Relaxed structures: Fm-3m Au(111) on Cc Cu2SiSe3(010)

11 cells of Au(111) on 2 of Cu2SiSe3(010), with [21-3] along [101]; the film is strained by +5.0% and −0.6% in the plane and −2.9% along its normal. The learned potential PET-MAD placed the film on the substrate, for up to three pairs of terminations. DFT then relaxed up to 6 Å on each side of the interface, with the rest of the substrate held and the rest of the film rigid, and the same atoms of each slab alone.

The interface (Au55Cu32Se48Si16), relaxed in r2SCAN+rVV10:
151
Lattice="-4.5452 6.3166 0 -8.761 -6.3166 0 0 0 48" pbc="T T F"
Se -10.939 -0.908 7.374
Se -4.286 -0.908 7.374
Se -8.693 -3.877 7.532
Se -6.585 2.44 7.532
Si -10.57 -2.92 8.228
Si -8.462 3.396 8.228
Cu -12.743 0.263 8.378
Cu -6.09 0.263 8.378
Cu -10.049 -0.162 9.473
Cu -3.396 -0.162 9.473
Se -9.907 2.298 9.526
Se -3.254 2.298 9.526
Cu -7.656 -3.243 9.619
Cu -5.548 3.074 9.619
Se -7.686 -0.817 9.745
Se -5.579 5.5 9.745
Cu -4.398 -3.156 11.534
Cu -2.29 3.161 11.534
Se -8.753 -4.074 11.642
Se -11.027 -0.764 11.588
Se -4.374 -0.764 11.588
Si -6.551 -0.161 11.562
Se -6.645 2.242 11.642
Si -4.443 6.156 11.562
Se -7.706 -0.912 13.486
Se -5.598 5.404 13.486
Si -7.582 -3.311 13.557
Cu -9.979 -0.002 13.581
Cu -3.326 -0.002 13.581
Se -9.957 2.386 13.555
Se -3.304 2.386 13.555
Si -5.474 3.006 13.557
Se -8.721 -3.958 15.395
Cu -13.252 -0.017 15.43
Cu -6.598 -0.017 15.43
Se -6.614 2.358 15.395
Cu -10.979 -3.175 15.545
Cu -8.871 3.141 15.545
Se -10.994 -0.8 15.58
Se -4.341 -0.8 15.58
Cu -7.707 -3.161 17.393
Se -7.684 -0.773 17.419
Si -9.854 -0.152 17.418
Si -3.201 -0.152 17.418
Cu -5.599 3.156 17.393
Se -5.577 5.544 17.419
Se -9.979 2.246 17.489
Se -3.326 2.246 17.489
Se -11.033 -0.912 19.329
Se -4.38 -0.912 19.329
Se -8.738 -3.931 19.398
Si -10.909 -3.311 19.4
Cu -6.653 -0.002 19.424
Se -6.63 2.386 19.398
Si -8.801 3.006 19.4
Cu -4.545 6.314 19.424
Se -9.94 2.358 21.238
Se -3.287 2.358 21.238
Cu -9.925 -0.017 21.272
Cu -3.272 -0.017 21.272
Cu -7.652 -3.175 21.388
Se -7.667 -0.8 21.423
Cu -5.544 3.141 21.388
Se -5.56 5.517 21.423
Cu -8.925 3.156 23.236
Cu -2.272 3.156 23.236
Se -8.76 -4.071 23.331
Se -11.011 -0.773 23.262
Se -4.358 -0.773 23.262
Si -13.181 -0.152 23.261
Si -6.528 -0.152 23.261
Se -6.652 2.246 23.331
Se -7.691 -0.916 25.183
Se -9.975 2.334 25.176
Se -3.296 2.343 25.208
Se -5.61 5.407 25.171
Si -7.586 -3.328 25.276
Cu -9.939 -0.039 25.258
Cu -3.345 -0.036 25.294
Si -5.459 3.002 25.26
Cu -13.18 -0.003 27.046
Cu -10.871 -3.159 27.101
Cu -6.547 0.016 27.094
Se -6.625 2.381 27.105
Cu -8.877 3.142 27.074
Se -8.626 -3.94 27.191
Se -10.98 -0.824 27.218
Se -4.35 -0.848 27.277
Se -3.299 2.248 28.937
Se -7.753 -0.784 29.002
Se -0.988 -0.707 29.025
Si -3.23 -0.058 29.112
Se -9.718 2.169 29.084
Cu -7.319 -3.11 29.213
Si -10.014 -0.189 29.21
Cu -5.564 3.092 29.155
Au -8.046 2.982 31.112
Au -11.115 -0.979 31.174
Au -9.162 -5.666 31.285
Au -5.734 1.345 31.303
Au -8.9 -2.839 31.362
Au -6.133 -1.666 31.432
Au -3.574 -0.514 31.368
Au -2.824 2.506 31.414
Au -6.56 -4.458 31.463
Au -8.332 0.158 31.51
Au -5.364 4.136 31.492
Au -2.177 0.823 33.615
Au -7.134 4.341 33.645
Au -4.201 5.458 33.637
Au -8.2 -4.348 33.685
Au -5.283 -3.155 33.655
Au -10.602 -2.551 33.669
Au -7.802 -1.471 33.731
Au -5.029 -0.256 33.702
Au -10.199 0.304 33.661
Au -7.413 1.518 33.698
Au -4.596 2.574 33.69
Au -9.841 -4.113 35.956
Au -7.039 -2.965 35.956
Au -4.236 -1.816 35.956
Au -9.488 -1.242 35.956
Au -1.434 -0.667 35.956
Au -6.686 -0.093 35.956
Au -11.937 0.481 35.956
Au -3.883 1.055 35.956
Au -9.135 1.629 35.956
Au -6.332 2.778 35.956
Au -3.53 3.926 35.956
Au -9.125 -5.647 38.252
Au -6.323 -4.499 38.252
Au -8.772 -2.776 38.252
Au -5.969 -1.628 38.252
Au -11.221 -1.054 38.252
Au -3.167 -0.479 38.252
Au -8.419 0.095 38.252
Au -5.616 1.243 38.252
Au -2.814 2.392 38.252
Au -8.065 2.966 38.252
Au -5.263 4.115 38.252
Au -8.054 -4.315 40.597
Au -5.251 -3.166 40.597
Au -10.503 -2.592 40.597
Au -7.7 -1.443 40.597
Au -4.898 -0.295 40.597
Au -10.15 0.279 40.597
Au -2.095 0.854 40.597
Au -7.347 1.428 40.597
Au -4.545 2.576 40.597
Au -6.994 4.299 40.597
Au -4.191 5.447 40.597

The strained slab of Fm-3m Au(111) alone (Au55), relaxed in r2SCAN+rVV10:
55
Lattice="-4.5452 6.3166 0 -8.761 -6.3166 0 0 0 22.4" pbc="T T F"
Au -9.235 -5.603 6.634
Au -6.433 -4.453 6.633
Au -8.883 -2.732 6.633
Au -6.082 -1.582 6.632
Au -11.331 -1.008 6.633
Au -3.279 -0.433 6.634
Au -8.53 0.14 6.633
Au -5.729 1.289 6.634
Au -2.925 2.438 6.634
Au -8.18 3.012 6.633
Au -5.376 4.16 6.634
Au -8.134 -4.293 8.926
Au -5.332 -3.144 8.926
Au -10.583 -2.57 8.926
Au -7.78 -1.421 8.926
Au -4.979 -0.273 8.926
Au -10.23 0.301 8.926
Au -2.175 0.875 8.925
Au -7.429 1.45 8.925
Au -4.625 2.598 8.926
Au -7.075 4.321 8.926
Au -4.271 5.468 8.926
Au -9.835 -4.145 11.198
Au -7.033 -2.997 11.198
Au -4.23 -1.848 11.198
Au -9.482 -1.274 11.198
Au -1.427 -0.7 11.198
Au -6.679 -0.126 11.198
Au -11.931 0.448 11.198
Au -3.877 1.023 11.198
Au -9.129 1.597 11.198
Au -6.326 2.746 11.198
Au -3.523 3.894 11.198
Au -9.119 -5.68 13.494
Au -6.316 -4.531 13.494
Au -8.766 -2.809 13.494
Au -5.963 -1.66 13.494
Au -11.215 -1.086 13.494
Au -3.161 -0.512 13.494
Au -8.412 0.063 13.494
Au -5.61 1.211 13.494
Au -2.807 2.36 13.494
Au -8.059 2.934 13.494
Au -5.256 4.082 13.494
Au -8.047 -4.347 15.84
Au -5.245 -3.199 15.84
Au -10.497 -2.624 15.84
Au -7.694 -1.476 15.84
Au -4.892 -0.327 15.84
Au -10.143 0.247 15.84
Au -2.089 0.821 15.84
Au -7.341 1.395 15.84
Au -4.538 2.544 15.84
Au -6.987 4.267 15.84
Au -4.185 5.415 15.84
